Relaxed surfaces of Ag6GeSO8 (I41/amd)

Miller indices refer to the conventional cell with roughly a = 7.1 Å, c = 18.1 Å. A slab's termination, or an adsorbate's site, needn't be the most stable one. Unless it was free, the lattice is the bulk crystal's, which may come from another functional.

A (101) slab with O added as an adsorbate (24 Ag, 4 Ge, 33 O and 4 S atoms), relaxed in RPBE with the first 47 atoms held:
65
Lattice="7.2627 0 0 -3.6313 10.0993 0 0 0 27.9539" pbc="T T F"
O 5.547 1.937 5.696
O 3.884 0.205 6.186
O 2.659 9.742 6.221
S 5.277 0.679 6.533
Ag -0.377 3.246 6.672
Ag 1.936 1.224 7.06
O 1.789 6.864 7.512
Ag -0.012 8.043 7.899
Ag 3.578 8.072 7.9
O 5.329 1.058 8.009
O 3.311 4.405 8.229
O 0.308 4.472 8.259
O -1.842 9.234 8.392
Ge 1.855 5.387 8.524
Ag -1.925 5.497 8.713
Ag 0.358 2.494 9.427
Ag 3.309 2.537 9.367
Ag 1.785 9.566 9.971
Ge -1.83 9.711 10.144
O 1.793 5.833 10.288
O 0.323 0.563 10.536
O 3.259 0.615 10.497
O 5.481 3.457 10.491
Ag -0.027 6.996 10.718
Ag 3.614 7.023 10.737
O -1.814 8.228 11.168
Ag 1.84 3.846 11.797
S 5.474 3.919 11.93
O 4.24 4.749 12.18
O -0.56 4.751 12.193
O 1.792 9.647 12.612
Ag 0.325 1.102 12.749
Ag 3.306 1.163 12.705
O 5.47 2.718 12.841
O 0.56 7.614 13.261
O 3.023 7.616 13.274
S 1.788 8.445 13.524
Ag -1.84 8.519 13.657
O 1.814 4.137 14.286
Ag 3.649 5.341 14.717
Ag 0.027 5.369 14.735
O 3.308 1.702 14.918
O 0.373 1.65 14.957
O 1.781 8.907 14.963
O -1.793 6.532 15.166
Ge 1.83 2.653 15.31
Ag 5.478 2.798 15.483
Ag -3.255 9.906 16.128
Ag -0.398 9.95 16.084
Ag 1.902 7.029 16.368
Ge -1.826 7.099 16.916
O 1.808 3.098 17.071
O 3.937 8.038 17.148
O -0.406 8.144 17.224
Ag 3.527 4.579 17.721
Ag -0.003 4.408 17.775
O 5.472 0.262 17.878
O 5.524 2.757 17.855
O -1.818 5.648 17.986
O 1.62 5.783 18.115
Ag 1.927 1.412 18.765
S 5.518 1.482 18.767
Ag 1.324 8.023 18.896
O -0.492 1.51 19.576
O 4.284 1.552 19.608

A (101) slab with Ag8Ge2O8 beyond the crystal's formula (20 Ag, 4 Ge, 24 O and 2 S atoms), relaxed in r2SCAN:
50
Lattice="6.9806 0 0 -3.4903 9.7936 0 0 0 24.5701" pbc="T T F"
O 1.745 6.749 7.272
Ag 0.003 7.812 7.74
Ag 3.487 7.812 7.74
O 0.26 4.362 7.943
O 3.23 4.362 7.943
O -1.745 8.945 8.073
Ge 1.745 5.236 8.226
Ag -1.745 5.317 8.351
Ag 0.332 2.544 9.072
Ag 3.159 2.544 9.072
Ag 1.745 9.126 9.759
Ge -1.745 9.485 9.76
O 1.745 5.687 9.962
O 0.282 0.629 10.084
O 3.208 0.629 10.084
O 5.235 3.357 10.107
Ag -0.035 6.802 10.443
Ag 3.525 6.802 10.443
O -1.745 8.09 10.846
Ag 1.745 3.689 11.354
S 5.235 3.85 11.5
O -0.533 4.671 11.745
O 4.024 4.671 11.745
O 1.745 9.446 12.146
Ag 0.287 1.165 12.285
Ag 3.203 1.165 12.285
O 5.235 2.678 12.424
O 0.533 7.453 12.825
O 2.957 7.453 12.825
S 1.745 8.274 13.07
Ag -1.745 8.435 13.216
O 1.745 4.034 13.724
Ag 0.035 5.322 14.127
Ag 3.455 5.322 14.127
O 0.282 1.701 14.487
O 3.208 1.701 14.487
O 1.745 8.767 14.463
O -1.745 6.437 14.608
Ge 1.745 2.638 14.81
Ag 5.235 2.998 14.811
Ag -3.159 9.58 15.498
Ag -0.332 9.58 15.498
Ag 1.745 6.807 16.219
Ge -1.745 6.887 16.344
O 1.745 3.179 16.497
O -0.26 7.761 16.627
O 3.75 7.761 16.627
Ag -0.003 4.312 16.83
Ag 3.493 4.312 16.83
O -1.745 5.375 17.298

A (101) slab with Ag6Ge2O8 beyond the crystal's formula (42 Ag, 8 Ge, 56 O and 6 S atoms), relaxed in r2SCAN:
112
Lattice="6.9806 0 0 0 19.5871 0 0 0 27.4768" pbc="T T F"
O 1.745 12.233 7.52
O 0.52 10.132 7.782
O 2.97 10.132 7.782
S 1.745 10.915 8.132
Ag 5.235 10.922 8.187
O 1.745 6.718 8.689
O 5.235 16.501 8.684
Ag 0.055 7.908 9.108
Ag 3.435 7.908 9.108
Ag 1.745 14.35 9.054
Ag 3.514 17.589 9.193
Ag 6.957 17.589 9.193
O 3.829 14.013 9.254
O 6.642 14.013 9.254
O 0.262 4.346 9.438
O 3.228 4.346 9.438
O 1.745 18.695 9.537
O 5.235 8.972 9.601
O 1.745 11.075 9.646
Ge 5.235 14.981 9.607
Ge 1.745 5.245 9.671
Ag 5.235 5.364 9.799
Ag 3.799 12.242 10.447
Ag 6.672 12.242 10.447
Ag 0.342 2.536 10.548
Ag 3.148 2.536 10.548
Ag 1.745 9.2 11.132
Ag 5.235 18.897 11.229
Ge 1.745 19.245 11.219
Ge 5.235 9.47 11.3
O 5.235 15.402 11.342
O 1.745 5.724 11.406
O 0.29 0.616 11.54
O 3.201 0.616 11.54
O 5.235 3.328 11.532
O 3.802 10.434 11.636
O 6.669 10.434 11.636
O 1.745 13.176 11.584
Ag 3.509 6.84 11.849
Ag 6.962 6.84 11.849
Ag 3.513 16.593 11.907
Ag 6.958 16.593 11.907
O 5.235 8.045 12.338
O 1.745 17.844 12.294
Ag 1.745 3.719 12.819
Ag 5.235 13.453 12.75
S 5.235 3.84 12.922
S 1.745 13.69 12.965
O 4.024 4.664 13.156
O 6.446 4.664 13.156
O 0.53 14.516 13.202
O 2.96 14.516 13.202
O 1.745 9.377 13.56
O 5.235 19.24 13.62
Ag 0.292 1.165 13.738
Ag 3.199 1.165 13.738
Ag 3.762 10.959 13.738
Ag 6.709 10.959 13.738
O 5.235 2.677 13.857
O 1.745 12.54 13.917
O 0.53 7.402 14.275
O 2.96 7.402 14.275
O 4.024 17.254 14.321
O 6.446 17.254 14.321
S 1.745 8.228 14.512
S 5.235 18.077 14.555
Ag 5.235 8.465 14.726
Ag 1.745 18.198 14.658
O 5.235 13.873 15.139
O 1.745 4.074 15.183
Ag 3.513 5.324 15.57
Ag 6.958 5.324 15.57
Ag 3.509 15.077 15.628
Ag 6.962 15.077 15.628
O 3.802 11.483 15.84
O 6.669 11.483 15.84
O 0.29 1.714 15.937
O 3.201 1.714 15.937
O 1.745 8.742 15.892
O 5.235 18.589 15.945
O 5.235 6.516 16.135
O 1.745 16.193 16.071
Ag 5.235 3.021 16.247
Ge 5.235 12.447 16.177
Ge 1.745 2.672 16.258
Ag 1.745 12.718 16.345
Ag 0.342 19.382 16.929
Ag 3.148 19.382 16.929
Ag 3.799 9.675 17.03
Ag 6.672 9.675 17.03
Ag 5.235 16.554 17.678
O 1.745 10.842 17.831
Ge 1.745 16.672 17.806
O 1.745 3.222 17.939
Ge 5.235 6.937 17.87
O 5.235 12.946 17.875
O 0.262 17.571 18.039
O 3.228 17.571 18.039
O 3.829 7.904 18.222
O 6.642 7.904 18.222
Ag 3.514 4.328 18.283
Ag 6.957 4.328 18.283
Ag 1.745 7.567 18.423
Ag 0.055 14.01 18.368
Ag 3.435 14.01 18.368
O 5.235 5.416 18.793
O 1.745 15.199 18.788
S 1.745 11.003 19.344
Ag 5.235 10.995 19.29
O 0.52 11.786 19.694
O 2.97 11.786 19.694
O 1.745 9.685 19.957

A (101) slab with Ag6Ge2O8 beyond the crystal's formula (42 Ag, 8 Ge, 56 O and 6 S atoms), relaxed in r2SCAN:
112
Lattice="10.3969 0 0 4.6868 13.1509 0 0 0 27.4768" pbc="T T F"
O 2.234 0.896 7.079
O 10.302 0.539 7.562
O 11.246 2.79 7.705
S 1.073 1.351 7.907
Ag 4.022 1.474 8.001
O 10.396 9.25 8.69
O 8.137 2.657 8.759
Ag 8.537 0.587 9.106
Ag 9.777 3.967 9.106
Ag 10.868 7.289 9.194
Ag 12.021 10.456 9.191
O 8.684 11.468 9.339
O 1.447 1.124 9.368
O 7.665 8.656 9.413
O 5.427 2.053 9.459
O 6.345 4.863 9.457
O 11.385 5.309 9.565
Ge 8.985 9.778 9.648
O 13.656 11.687 9.58
Ge 6.756 3.189 9.705
Ag 7.974 6.433 9.815
Ag 10.403 12.876 9.854
Ag 6.9 12.059 10.382
Ag 3.622 2.733 10.57
Ag 4.63 5.407 10.586
Ag 6.006 9.331 10.552
Ag 10.457 1.81 11.106
Ge 11.866 5.105 11.245
Ag 12.663 8.441 11.254
Ge 14.179 11.536 11.255
O 7.159 2.988 11.437
O 9.421 9.636 11.387
O 3.84 0.477 11.49
O 1.87 3.434 11.616
O 2.861 6.154 11.568
O 6.121 7.096 11.623
O 4.174 9.836 11.575
O 5.173 12.549 11.613
Ag 7.611 0.922 11.84
Ag 8.804 4.326 11.837
Ag 9.892 7.602 11.901
Ag 11.095 10.862 11.914
O 10.526 5.566 12.308
O 12.867 12.035 12.338
Ag 5.266 3.68 12.818
Ag 7.552 10.328 12.764
S 4.247 0.348 12.907
S 6.602 6.923 13.013
O 5.429 1.206 13.17
O 6.989 5.506 13.234
O 7.773 7.805 13.25
O 9.283 12.084 13.196
O 10.597 1.787 13.52
Ag 3.382 5.892 13.717
O 12.987 8.314 13.692
Ag 4.729 9.732 13.727
Ag 5.668 12.5 13.749
O 3.12 0.767 13.785
Ag 2.328 3.189 13.76
O 5.51 7.294 13.957
O 8.334 1.276 14.227
O 9.118 3.575 14.243
O 10.678 7.875 14.307
O 11.511 10.148 14.281
S 9.505 2.158 14.464
S 11.861 8.733 14.569
Ag 10.841 5.4 14.658
Ag 13.242 11.904 14.712
O 7.927 10.197 15.139
O 5.581 3.515 15.169
Ag 6.215 1.479 15.576
Ag 7.303 4.755 15.64
Ag 8.496 8.159 15.637
Ag 9.699 11.369 15.562
O 9.986 1.985 15.854
O 2.849 2.927 15.909
O 3.84 5.647 15.86
O 5.224 9.683 15.864
O 6.223 12.396 15.902
O 8.948 6.092 16.04
O 12.267 8.604 15.986
O 11.372 12.596 16.09
Ag 3.444 0.64 16.223
Ge 4.241 3.976 16.232
Ge 6.615 10.696 16.222
Ag 5.65 7.271 16.37
Ag 11.477 3.674 16.89
Ag 12.485 6.348 16.906
Ag 14.788 12.901 16.925
Ag 13.894 10.173 17.095
Ag 10.391 9.356 17.623
Ag 8.133 2.648 17.661
Ge 9.351 5.892 17.772
Ge 11.809 12.454 17.829
O 4.722 3.772 17.912
O 7.138 10.545 17.897
O 9.762 4.218 18.019
O 10.68 7.028 18.018
O 8.442 0.425 18.063
O 4.263 7.957 18.109
O 12.11 10.764 18.137
Ag 5.24 1.792 18.283
Ag 8.773 11.776 18.286
Ag 6.33 5.114 18.37
Ag 7.57 8.494 18.371
O 7.97 6.424 18.718
O 10.398 12.982 18.787
Ag 12.085 7.607 19.476
S 4.637 7.73 19.57
O 4.862 6.291 19.772
O 5.806 8.542 19.915
O 3.476 8.185 20.398

A (101) slab with Ag2GeSO8 beyond the crystal's formula (44 Ag, 8 Ge, 64 O and 8 S atoms), relaxed in r2SCAN:
124
Lattice="10.3969 0 0 4.6868 13.1509 0 0 0 27.4768" pbc="T T F"
O 4.722 7.728 7.04
O 2.728 0.909 7.518
O 12.739 7.599 7.57
O 3.53 9.708 7.717
O 0.948 2.566 7.79
O 0.422 0.209 7.923
S 3.615 8.228 7.904
Ag 5.746 6.147 7.97
S 1.475 1.256 8.178
Ag 5.228 11.128 8.275
O 8.119 2.692 8.674
O 10.347 9.301 8.676
Ag 4.656 0.179 8.944
Ag 8.69 0.72 9.145
Ag 9.806 3.921 9.087
Ag 10.91 7.294 9.086
Ag 12.016 10.497 9.149
O 5.269 2.245 9.307
O 3.966 7.945 9.349
O 8.391 11.389 9.25
O 7.621 8.594 9.363
O 6.462 4.883 9.482
Ge 6.718 3.14 9.642
O 11.364 5.279 9.589
Ge 8.914 9.754 9.6
O 1.727 1.255 9.683
O 13.609 11.823 9.667
Ag 8.206 6.432 9.812
Ag 5.893 9.267 10.415
Ag 3.577 2.791 10.491
Ag 6.813 12.035 10.499
Ag 4.606 5.457 10.577
Ag 12.744 8.432 11.115
Ag 10.422 1.879 11.194
Ge 11.833 5.101 11.273
O 9.369 9.651 11.338
Ge 14.136 11.608 11.332
O 7.138 2.996 11.374
O 6.178 7.068 11.525
O 3.785 0.472 11.559
O 1.861 3.429 11.645
O 2.827 6.125 11.632
O 4.199 9.929 11.609
O 5.125 12.642 11.684
Ag 8.786 4.311 11.842
Ag 7.64 0.981 11.879
Ag 9.937 7.631 11.855
Ag 11.085 10.818 11.868
O 10.488 5.576 12.325
O 12.793 12.067 12.379
Ag 7.537 10.286 12.74
Ag 5.234 3.639 12.779
S 4.266 0.314 12.942
S 6.6 6.903 12.936
O 5.455 1.18 13.178
O 6.958 5.484 13.19
O 7.774 7.772 13.2
O 9.33 12.048 13.192
O 10.628 1.784 13.642
O 12.924 8.375 13.585
Ag 2.384 3.167 13.734
Ag 3.326 5.914 13.743
Ag 4.709 9.73 13.709
O 5.479 7.296 13.835
Ag 5.688 12.502 13.768
O 3.183 0.706 13.891
O 8.333 1.308 14.277
O 9.149 3.597 14.287
O 10.652 7.901 14.299
O 11.464 10.184 14.285
S 9.507 2.178 14.54
S 11.841 8.767 14.535
Ag 10.873 5.442 14.698
Ag 13.257 11.945 14.737
O 8.001 10.165 15.097
O 5.619 3.505 15.151
Ag 6.17 1.45 15.621
Ag 7.321 4.77 15.635
Ag 8.467 8.1 15.598
Ag 9.709 11.414 15.609
O 2.883 2.955 15.844
O 3.849 5.652 15.832
O 5.272 9.59 15.793
O 12.322 8.609 15.918
O 6.198 12.303 15.868
O 9.929 2.013 15.952
O 8.969 6.085 16.103
Ge 6.658 10.624 16.145
O 11.425 12.581 16.139
Ge 4.274 3.98 16.204
Ag 5.686 7.202 16.283
Ag 3.363 0.649 16.361
Ag 11.501 3.624 16.9
Ag 12.53 6.29 16.986
Ag 13.981 10.197 16.978
Ag 14.901 12.965 17.062
Ag 7.901 2.649 17.665
Ge 9.389 5.941 17.835
O 3.983 7.826 17.793
O 7.185 10.409 17.81
O 4.744 3.802 17.888
Ge 11.88 12.478 17.877
O 9.645 4.198 17.995
O 8.486 0.487 18.114
O 1.744 1.136 18.128
O 10.839 6.836 18.17
O 12.402 10.843 18.227
Ag 7.417 8.361 18.332
Ag 8.778 11.735 18.327
Ag 5.197 1.787 18.39
Ag 6.301 5.16 18.39
Ag 11.451 8.902 18.533
O 7.988 6.389 18.803
O 10.447 12.931 18.801
Ag 5.169 11.104 19.202
S 4.235 7.825 19.298
Ag 10.361 2.934 19.507
S 2.095 0.853 19.573
O 5.288 8.872 19.554
O 4.762 6.515 19.687
O 6.867 12.524 19.759
O 3.368 1.482 19.907
O 2.982 8.172 19.959
O 0.988 1.353 20.436

A (101) slab with Ag4GeSO8 beyond the crystal's formula (22 Ag, 4 Ge, 32 O and 4 S atoms), relaxed in r2SCAN:
62
Lattice="6.9806 0 0 -3.4903 9.7936 0 0 0 27.4768" pbc="T T F"
O 5.235 2.428 7.538
O 4.011 0.328 7.797
O 6.46 0.328 7.797
Ag 1.745 1.095 8.206
S 5.235 1.109 8.151
O 1.745 6.657 8.636
Ag 5.235 4.496 9.037
Ag 0.097 7.902 9.11
Ag 3.394 7.902 9.11
O 0.342 4.173 9.285
O 3.148 4.173 9.285
Ge 1.745 5.173 9.587
O -1.745 8.92 9.604
O 5.235 1.268 9.663
Ag 0.323 2.415 10.475
Ag 3.168 2.415 10.475
Ag 1.745 9.168 11.158
O 1.745 5.621 11.32
Ge -1.745 9.415 11.302
O 0.318 0.601 11.643
O 3.173 0.601 11.643
O 5.235 3.377 11.559
Ag 0.036 6.814 11.848
Ag 3.454 6.814 11.848
O -1.745 7.98 12.321
Ag 1.745 3.689 12.77
S 5.235 3.895 12.94
O -0.531 4.721 13.176
O 4.021 4.721 13.176
O 1.745 9.381 13.586
Ag 0.278 1.165 13.738
Ag 3.212 1.165 13.738
O 5.235 2.743 13.89
O 0.531 7.403 14.301
O 2.959 7.403 14.301
S 1.745 8.229 14.536
Ag -1.745 8.435 14.707
O 1.745 4.144 15.155
Ag -0.036 5.309 15.629
Ag 3.527 5.309 15.629
O 0.318 1.729 15.834
O 3.173 1.729 15.834
O 1.745 8.747 15.917
Ge 1.745 2.709 16.175
O -1.745 6.503 16.156
Ag 5.235 2.956 16.319
Ag -3.168 9.709 17.002
Ag -0.323 9.709 17.002
O 5.235 1.062 17.813
O 1.745 3.204 17.873
Ge -1.745 6.951 17.89
O -0.342 7.951 18.192
O 3.833 7.951 18.192
Ag -0.097 4.222 18.367
Ag 3.587 4.222 18.367
Ag 1.745 7.628 18.44
O -1.745 5.467 18.841
Ag 1.745 1.235 19.271
S 5.235 1.221 19.326
O -0.521 2.002 19.679
O 4.011 2.002 19.679
O 1.745 9.696 19.938

A (101) slab with Ag4GeSO8 beyond the crystal's formula (46 Ag, 8 Ge, 64 O and 8 S atoms), relaxed in r2SCAN:
126
Lattice="10.3969 0 0 4.6868 13.1509 0 0 0 27.4768" pbc="T T F"
O 4.705 7.642 6.987
O 2.9 0.883 7.537
O 12.754 7.505 7.58
O 3.526 9.655 7.6
O 0.504 0.434 7.738
O 1.328 2.73 7.805
Ag 5.547 5.988 7.92
S 3.619 8.197 7.862
S 1.647 1.306 8.142
Ag 5.164 11.262 8.197
Ag 2.939 4.404 8.355
O 8.11 2.692 8.638
O 10.352 9.309 8.68
Ag 4.784 0.127 9.024
Ag 8.71 0.731 9.125
Ag 9.804 3.9 9.084
Ag 10.895 7.293 9.101
Ag 12.027 10.515 9.129
O 5.259 2.259 9.242
O 3.997 7.979 9.306
O 8.415 11.39 9.261
O 6.467 4.882 9.4
O 7.625 8.601 9.352
Ge 6.713 3.139 9.607
O 11.437 5.242 9.557
Ge 8.921 9.752 9.607
O 13.668 11.824 9.628
O 1.768 1.221 9.651
Ag 8.153 6.449 9.855
Ag 5.897 9.291 10.396
Ag 3.613 2.733 10.542
Ag 4.582 5.475 10.532
Ag 6.825 12.028 10.494
Ag 12.742 8.457 11.103
Ag 10.434 1.869 11.175
O 7.09 3.016 11.344
Ge 11.842 5.09 11.28
O 9.365 9.651 11.346
Ge 14.15 11.618 11.315
O 6.142 7.041 11.527
O 3.792 0.491 11.574
O 1.867 3.419 11.646
O 2.809 6.146 11.624
O 4.202 9.937 11.597
O 5.138 12.649 11.677
Ag 8.76 4.299 11.826
Ag 9.922 7.629 11.848
Ag 7.64 1.002 11.873
Ag 11.084 10.833 11.855
O 10.468 5.562 12.279
O 12.803 12.077 12.351
Ag 5.245 3.661 12.807
Ag 7.542 10.283 12.757
S 6.575 6.896 12.939
S 4.271 0.322 12.96
O 5.453 1.197 13.201
O 6.935 5.478 13.205
O 7.751 7.766 13.184
O 9.34 12.057 13.195
O 10.646 1.782 13.637
O 12.925 8.379 13.571
Ag 2.393 3.154 13.74
Ag 3.318 5.927 13.736
Ag 4.704 9.734 13.707
O 5.461 7.299 13.84
Ag 5.693 12.498 13.77
O 3.182 0.701 13.906
O 8.356 1.315 14.292
O 9.172 3.603 14.272
O 10.655 7.883 14.276
O 11.454 10.174 14.282
S 9.532 2.185 14.538
S 11.836 8.759 14.517
Ag 10.862 5.42 14.67
Ag 13.252 11.948 14.72
O 7.991 10.154 15.125
O 5.639 3.518 15.198
Ag 6.185 1.452 15.628
Ag 8.467 8.079 15.604
Ag 9.71 11.399 15.622
Ag 7.347 4.782 15.651
O 3.843 5.662 15.831
O 5.259 9.583 15.8
O 2.902 2.935 15.852
O 12.315 8.59 15.903
O 6.195 12.295 15.879
O 9.965 2.04 15.95
O 9.017 6.065 16.133
O 11.429 12.581 16.13
Ge 4.265 3.991 16.197
Ge 6.644 10.614 16.162
Ag 5.673 7.212 16.302
Ag 3.365 0.624 16.374
Ag 11.525 3.606 16.945
Ag 12.494 6.348 16.935
Ag 13.969 10.204 16.983
Ag 14.897 12.94 17.081
Ag 7.954 2.632 17.622
O 3.942 7.86 17.826
O 7.126 10.408 17.849
O 4.67 3.839 17.919
Ge 9.394 5.942 17.869
Ge 11.873 12.48 17.87
O 8.482 0.48 18.125
O 9.64 4.198 18.077
O 1.713 1.102 18.171
O 10.848 6.822 18.235
O 12.379 10.842 18.216
Ag 8.767 11.717 18.348
Ag 5.212 1.788 18.376
Ag 6.303 5.181 18.393
Ag 7.397 8.35 18.352
Ag 11.323 8.954 18.453
O 7.997 6.389 18.838
O 10.442 12.923 18.797
Ag 2.771 4.677 19.122
S 4.064 7.775 19.335
Ag 5.233 10.97 19.28
S 2.091 0.884 19.615
Ag 10.56 3.093 19.557
O 4.382 6.351 19.672
O 5.207 8.647 19.738
O 3.353 1.576 19.897
O 13.207 8.198 19.939
O 6.871 12.577 19.877
O 1.005 1.439 20.489

A (101) slab with Ag4Ge2O8 beyond the crystal's formula (40 Ag, 8 Ge, 56 O and 6 S atoms), relaxed in r2SCAN:
110
Lattice="10.3969 0 0 4.6868 13.1509 0 0 0 27.4768" pbc="T T F"
O 2.694 0.961 7.536
O 0.344 0.45 7.915
O 1.11 2.765 7.945
S 1.466 1.362 8.22
O 10.357 9.28 8.667
O 8.16 2.667 8.75
Ag 4.674 0.177 8.914
Ag 8.722 0.647 9.116
Ag 9.805 3.964 9.101
Ag 10.847 7.321 9.192
Ag 12.003 10.45 9.203
O 8.441 11.39 9.235
O 5.316 2.199 9.353
O 7.646 8.589 9.429
O 6.405 4.867 9.512
O 11.377 5.346 9.578
Ge 8.93 9.763 9.616
O 13.626 11.704 9.592
O 1.747 1.247 9.729
Ge 6.739 3.154 9.68
Ag 8.027 6.392 9.797
Ag 6.817 12.028 10.437
Ag 3.604 2.784 10.473
Ag 4.653 5.382 10.586
Ag 5.998 9.309 10.559
Ag 10.45 1.865 11.179
Ge 11.876 5.135 11.253
Ag 12.632 8.454 11.255
Ge 14.148 11.537 11.259
O 7.187 2.96 11.414
O 9.381 9.664 11.352
O 3.834 0.482 11.511
O 1.918 3.471 11.624
O 2.886 6.174 11.554
O 6.079 7.081 11.572
O 4.171 9.842 11.576
O 5.129 12.563 11.645
Ag 7.676 0.942 11.843
Ag 8.816 4.317 11.843
Ag 9.868 7.621 11.902
Ag 11.075 10.836 11.903
O 10.536 5.581 12.323
O 12.828 12.039 12.329
Ag 5.265 3.615 12.787
Ag 7.552 10.339 12.78
S 4.28 0.33 12.901
S 6.566 6.911 12.964
O 5.482 1.169 13.162
O 6.96 5.499 13.188
O 7.729 7.804 13.194
O 9.309 12.059 13.179
O 10.637 1.801 13.573
Ag 3.346 5.903 13.721
O 12.926 8.331 13.654
Ag 4.714 9.726 13.72
O 3.181 0.75 13.823
Ag 2.364 3.178 13.756
Ag 5.682 12.506 13.757
O 5.47 7.28 13.904
O 8.379 1.277 14.283
O 9.147 3.582 14.288
O 10.625 7.912 14.315
O 11.485 10.173 14.298
S 9.541 2.17 14.513
S 11.827 8.751 14.576
Ag 10.842 5.466 14.69
Ag 13.242 11.893 14.697
O 7.966 10.193 15.148
O 5.571 3.5 15.154
Ag 6.239 1.46 15.575
Ag 7.291 4.764 15.634
Ag 8.432 8.139 15.634
Ag 9.719 11.396 15.573
O 5.267 9.669 15.832
O 10.028 2 15.904
O 2.824 2.907 15.923
O 3.792 5.609 15.852
O 6.226 12.39 15.901
O 12.273 8.599 15.966
O 8.92 6.121 16.063
O 11.413 12.567 16.125
Ag 3.475 0.627 16.222
Ge 4.231 3.946 16.224
Ge 6.646 10.695 16.217
Ag 5.658 7.216 16.298
Ag 11.454 3.699 16.891
Ag 14.796 12.923 16.918
Ag 12.503 6.297 17.004
Ag 13.977 10.203 17.04
Ag 8.081 2.689 17.68
O 3.963 7.834 17.748
Ge 9.368 5.926 17.797
O 4.73 3.735 17.899
O 7.168 10.528 17.885
Ge 11.864 12.469 17.86
O 8.461 0.492 18.048
O 9.702 4.214 17.964
O 10.791 6.882 18.124
O 12.353 10.842 18.241
Ag 5.26 1.76 18.284
Ag 8.791 11.782 18.274
Ag 6.302 5.117 18.376
Ag 7.385 8.434 18.361
Ag 11.433 8.904 18.563
O 7.947 6.414 18.727
O 10.437 12.952 18.81
S 4.244 7.719 19.257
O 4.601 6.316 19.532
O 5.366 8.631 19.562
O 3.016 8.12 19.941

A (101) slab with H added as an adsorbate (24 Ag, 4 Ge, 1 H, 32 O and 4 S atoms), relaxed in RPBE with the first 47 atoms held:
65
Lattice="7.2627 0 0 -3.6313 10.0993 0 0 0 27.9539" pbc="T T F"
O 5.547 1.937 5.696
O 3.884 0.205 6.186
O 2.659 9.742 6.221
S 5.277 0.679 6.533
Ag -0.377 3.246 6.672
Ag 1.936 1.224 7.06
O 1.789 6.864 7.512
Ag -0.012 8.043 7.899
Ag 3.578 8.072 7.9
O 5.329 1.058 8.009
O 3.311 4.405 8.229
O 0.308 4.472 8.259
O -1.842 9.234 8.392
Ge 1.855 5.387 8.524
Ag -1.925 5.497 8.713
Ag 0.358 2.494 9.427
Ag 3.309 2.537 9.367
Ag 1.785 9.566 9.971
Ge -1.83 9.711 10.144
O 1.793 5.833 10.288
O 0.323 0.563 10.536
O 3.259 0.615 10.497
O 5.481 3.457 10.491
Ag -0.027 6.996 10.718
Ag 3.614 7.023 10.737
O -1.814 8.228 11.168
Ag 1.84 3.846 11.797
S 5.474 3.919 11.93
O 4.24 4.749 12.18
O -0.56 4.751 12.193
O 1.792 9.647 12.612
Ag 0.325 1.102 12.749
Ag 3.306 1.163 12.705
O 5.47 2.718 12.841
O 0.56 7.614 13.261
O 3.023 7.616 13.274
S 1.788 8.445 13.524
Ag -1.84 8.519 13.657
O 1.814 4.137 14.286
Ag 3.649 5.341 14.717
Ag 0.027 5.369 14.735
O 3.308 1.702 14.918
O 0.373 1.65 14.957
O 1.781 8.907 14.963
O -1.793 6.532 15.166
Ge 1.83 2.653 15.31
Ag 5.478 2.798 15.483
Ag -0.355 9.86 16.032
Ag -3.37 9.84 16.102
Ag 1.793 6.543 16.702
Ge -1.689 6.833 16.932
O 1.878 3.078 17.078
O -0.255 7.863 17.237
O 4.006 7.814 17.346
O 5.685 1.064 17.484
Ag 0.061 4.226 17.629
Ag 3.713 4.224 17.582
O -1.746 5.425 18.003
Ag 1.812 1.019 18.333
H 3.993 8.005 18.304
Ag 0.384 9.096 18.864
S 5.725 1.47 18.952
O 4.677 2.481 19.237
O -0.161 1.989 19.298
O 5.492 0.216 19.81

A (101) slab with H added as an adsorbate (24 Ag, 4 Ge, 1 H, 32 O and 4 S atoms), relaxed in RPBE with the first 47 atoms held:
65
Lattice="7.2627 0 0 -3.6313 10.0993 0 0 0 27.9539" pbc="T T F"
O 5.547 1.937 5.696
O 3.884 0.205 6.186
O 2.659 9.742 6.221
S 5.277 0.679 6.533
Ag -0.377 3.246 6.672
Ag 1.936 1.224 7.06
O 1.789 6.864 7.512
Ag -0.012 8.043 7.899
Ag 3.578 8.072 7.9
O 5.329 1.058 8.009
O 3.311 4.405 8.229
O 0.308 4.472 8.259
O -1.842 9.234 8.392
Ge 1.855 5.387 8.524
Ag -1.925 5.497 8.713
Ag 0.358 2.494 9.427
Ag 3.309 2.537 9.367
Ag 1.785 9.566 9.971
Ge -1.83 9.711 10.144
O 1.793 5.833 10.288
O 0.323 0.563 10.536
O 3.259 0.615 10.497
O 5.481 3.457 10.491
Ag -0.027 6.996 10.718
Ag 3.614 7.023 10.737
O -1.814 8.228 11.168
Ag 1.84 3.846 11.797
S 5.474 3.919 11.93
O 4.24 4.749 12.18
O -0.56 4.751 12.193
O 1.792 9.647 12.612
Ag 0.325 1.102 12.749
Ag 3.306 1.163 12.705
O 5.47 2.718 12.841
O 0.56 7.614 13.261
O 3.023 7.616 13.274
S 1.788 8.445 13.524
Ag -1.84 8.519 13.657
O 1.814 4.137 14.286
Ag 3.649 5.341 14.717
Ag 0.027 5.369 14.735
O 3.308 1.702 14.918
O 0.373 1.65 14.957
O 1.781 8.907 14.963
O -1.793 6.532 15.166
Ge 1.83 2.653 15.31
Ag 5.478 2.798 15.483
Ag -3.32 9.777 15.926
Ag -0.384 9.827 15.944
Ag 1.909 6.773 16.724
Ge -1.817 7.001 16.922
O 1.817 3.093 17.149
O -0.283 7.942 17.231
O 3.973 7.97 17.271
O 5.736 1.232 17.447
Ag 0.064 4.568 17.642
H 1.44 2.375 17.737
Ag 3.764 4.29 17.701
O -1.797 5.609 18.033
Ag -2.395 9.571 18.727
Ag 0.571 9.192 18.763
S 6.106 1.55 18.877
O 0.383 1.553 19.014
O 5.597 2.87 19.294
O 5.585 0.426 19.771
